Relaxed surfaces of SbWNi6 (P-3m1)

Miller indices refer to the conventional cell with roughly a = 5.1 Å, c = 8.5 Å. A slab's termination, or an adsorbate's site, needn't be the most stable one. Unless it was free, the lattice is the bulk crystal's, which may come from another functional.

A (0001) slab (12 Ni, 2 Sb and 2 W atoms), relaxed in r2SCAN:
16
Lattice="5.1142 0 0 -2.5571 4.429 0 0 0 21.2153" pbc="T T F"
Sb 0 2.953 7.133
Ni 1.291 0.746 7.604
Ni 3.823 0.746 7.604
Ni 2.557 2.938 7.604
Ni 0 1.475 9.595
W 2.557 1.476 9.6
Ni -1.28 3.692 9.595
Ni 1.28 3.692 9.595
Ni 1.277 0.737 11.62
Ni 3.837 0.737 11.62
W 0 2.953 11.615
Ni 2.557 2.954 11.62
Ni 0 1.491 13.611
Ni -1.266 3.683 13.611
Ni 1.266 3.683 13.611
Sb 2.557 1.476 14.083

A (0001) slab with H added as an adsorbate (1 H, 36 Ni, 6 Sb and 6 W atoms), relaxed in r2SCAN with the first 24 atoms held:
49
Lattice="0 8.8581 0 -7.6713 4.429 0 0 0 21.2153" pbc="T T F"
Sb -5.114 2.953 5.883
Sb 0 2.953 5.883
Sb -2.557 7.382 5.883
Ni -1.291 0.746 6.354
Ni -2.557 2.938 6.354
Ni -6.38 5.175 6.354
Ni -3.848 5.175 6.354
Ni -1.266 5.175 6.354
Ni -5.114 7.367 6.354
Ni 0 7.367 6.354
Ni -6.406 9.604 6.354
Ni -3.823 9.604 6.354
W -2.557 1.476 8.35
Ni 0 1.475 8.345
Ni -6.394 3.692 8.345
Ni -3.834 3.692 8.345
Ni -1.28 3.692 8.345
W -5.114 5.905 8.35
Ni -2.557 5.904 8.345
W 0 5.905 8.35
Ni -6.391 8.121 8.345
Ni -3.837 8.121 8.345
Ni -1.277 8.121 8.345
Ni -5.114 10.333 8.345
W 0 2.953 10.349
Ni -1.274 0.746 10.379
W -5.114 2.953 10.363
Ni -2.548 2.953 10.379
Ni -6.398 5.175 10.379
Ni -3.836 5.167 10.375
Ni -1.275 5.159 10.379
Ni -5.123 7.382 10.379
W -2.557 7.382 10.363
Ni 0 7.382 10.375
Ni -6.397 9.588 10.379
Ni -3.836 9.596 10.375
Ni 0 1.507 12.406
Ni -6.372 3.702 12.365
Ni -3.836 3.667 12.365
Ni -1.252 3.675 12.406
Ni -2.537 5.918 12.365
Ni -6.42 8.104 12.406
Ni -3.835 8.096 12.365
Ni -1.299 8.131 12.365
Ni -5.134 10.347 12.365
Sb -5.075 5.883 12.803
Sb 0 5.95 12.803
Sb -2.596 10.312 12.803
H 0 2.953 13.278

A (0001) slab with H added as an adsorbate (1 H, 36 Ni, 6 Sb and 6 W atoms), relaxed in r2SCAN with the first 24 atoms held:
49
Lattice="0 8.8581 0 -7.6713 4.429 0 0 0 21.2153" pbc="T T F"
Sb -5.114 2.953 5.883
Sb 0 2.953 5.883
Sb -2.557 7.382 5.883
Ni -1.291 0.746 6.354
Ni -2.557 2.938 6.354
Ni -6.38 5.175 6.354
Ni -3.848 5.175 6.354
Ni -1.266 5.175 6.354
Ni -5.114 7.367 6.354
Ni 0 7.367 6.354
Ni -6.406 9.604 6.354
Ni -3.823 9.604 6.354
W -2.557 1.476 8.35
Ni 0 1.475 8.345
Ni -6.394 3.692 8.345
Ni -3.834 3.692 8.345
Ni -1.28 3.692 8.345
W -5.114 5.905 8.35
Ni -2.557 5.904 8.345
W 0 5.905 8.35
Ni -6.391 8.121 8.345
Ni -3.837 8.121 8.345
Ni -1.277 8.121 8.345
Ni -5.114 10.333 8.345
Ni -2.557 2.945 10.378
W -5.105 2.957 10.381
W -0.008 2.957 10.381
Ni -6.4 5.172 10.366
Ni -3.841 5.171 10.379
Ni -1.272 5.171 10.378
Ni -5.122 7.386 10.366
W -2.557 7.372 10.381
Ni -6.384 9.601 10.366
Ni -3.835 9.587 10.366
Ni -1.279 9.587 10.366
Ni -7.663 11.815 10.366
Ni -0.01 1.491 12.364
Ni -6.374 3.692 12.364
Ni -3.826 3.695 12.423
Ni -1.286 3.695 12.423
Ni -2.556 5.895 12.423
Ni -6.41 8.121 12.364
Ni -3.827 8.103 12.364
Ni -1.285 8.102 12.364
Ni -5.102 10.349 12.364
Sb -5.135 5.918 12.816
Sb -7.647 10.347 12.816
Sb -2.556 10.308 12.816
H -2.555 4.428 13.289

A (0001) slab with Cl added as an adsorbate (1 Cl, 36 Ni, 6 Sb and 6 W atoms), relaxed in r2SCAN with the first 24 atoms held:
49
Lattice="0 8.8581 0 -7.6713 4.429 0 0 0 21.2153" pbc="T T F"
Sb -5.114 2.953 5.883
Sb 0 2.953 5.883
Sb -2.557 7.382 5.883
Ni -1.291 0.746 6.354
Ni -2.557 2.938 6.354
Ni -6.38 5.175 6.354
Ni -3.848 5.175 6.354
Ni -1.266 5.175 6.354
Ni -5.114 7.367 6.354
Ni 0 7.367 6.354
Ni -6.406 9.604 6.354
Ni -3.823 9.604 6.354
W -2.557 1.476 8.35
Ni 0 1.475 8.345
Ni -6.394 3.692 8.345
Ni -3.834 3.692 8.345
Ni -1.28 3.692 8.345
W -5.114 5.905 8.35
Ni -2.557 5.904 8.345
W 0 5.905 8.35
Ni -6.391 8.121 8.345
Ni -3.837 8.121 8.345
Ni -1.277 8.121 8.345
Ni -5.114 10.333 8.345
W -5.098 2.962 10.393
Ni -2.557 2.95 10.39
W -0.016 2.962 10.393
Ni -6.407 5.174 10.357
Ni -3.838 5.169 10.39
Ni -1.276 5.169 10.39
Ni -5.127 7.391 10.357
W -2.557 7.363 10.393
Ni -6.378 9.603 10.357
Ni -3.837 9.58 10.357
Ni -1.277 9.58 10.357
Ni -7.658 11.82 10.357
Ni -0.021 1.484 12.373
Ni -6.376 3.706 12.373
Ni -3.845 3.686 12.412
Ni -1.27 3.686 12.412
Ni -2.557 5.916 12.412
Ni -6.41 8.135 12.373
Ni -3.84 8.098 12.373
Ni -1.274 8.098 12.373
Ni -5.093 10.342 12.373
Sb -5.172 5.939 12.751
Sb -2.557 10.268 12.751
Sb -7.613 10.368 12.751
Cl -2.557 4.429 14.35

A (0001) slab with Cl added as an adsorbate (1 Cl, 36 Ni, 6 Sb and 6 W atoms), relaxed in r2SCAN with the first 24 atoms held:
49
Lattice="0 8.8581 0 -7.6713 4.429 0 0 0 21.2153" pbc="T T F"
Sb -5.114 2.953 5.883
Sb 0 2.953 5.883
Sb -2.557 7.382 5.883
Ni -1.291 0.746 6.354
Ni -2.557 2.938 6.354
Ni -6.38 5.175 6.354
Ni -3.848 5.175 6.354
Ni -1.266 5.175 6.354
Ni -5.114 7.367 6.354
Ni 0 7.367 6.354
Ni -6.406 9.604 6.354
Ni -3.823 9.604 6.354
W -2.557 1.476 8.35
Ni 0 1.475 8.345
Ni -6.394 3.692 8.345
Ni -3.834 3.692 8.345
Ni -1.28 3.692 8.345
W -5.114 5.905 8.35
Ni -2.557 5.904 8.345
W 0 5.905 8.35
Ni -6.391 8.121 8.345
Ni -3.837 8.121 8.345
Ni -1.277 8.121 8.345
Ni -5.114 10.333 8.345
Ni -1.281 0.739 10.372
W -5.114 2.953 10.36
Ni -2.578 2.964 10.385
W 0 2.953 10.354
Ni -6.392 5.143 10.385
Ni -3.836 5.143 10.385
Ni -1.276 5.169 10.372
Ni -5.114 7.379 10.372
W -2.557 7.382 10.354
Ni -6.372 9.609 10.385
Ni -3.856 9.609 10.385
Ni -7.65 11.822 10.385
Ni -1.278 3.645 12.363
Ni -6.373 3.679 12.432
Ni -3.855 3.679 12.432
Ni -7.632 5.929 12.363
Ni -2.596 5.929 12.363
Ni -6.433 8.142 12.363
Ni -3.796 8.142 12.363
Ni -1.28 8.074 12.363
Ni -5.114 10.357 12.432
Sb -2.476 1.429 12.732
Sb -0.081 5.859 12.732
Sb -5.114 5.999 12.732
Cl -5.114 2.953 14.274
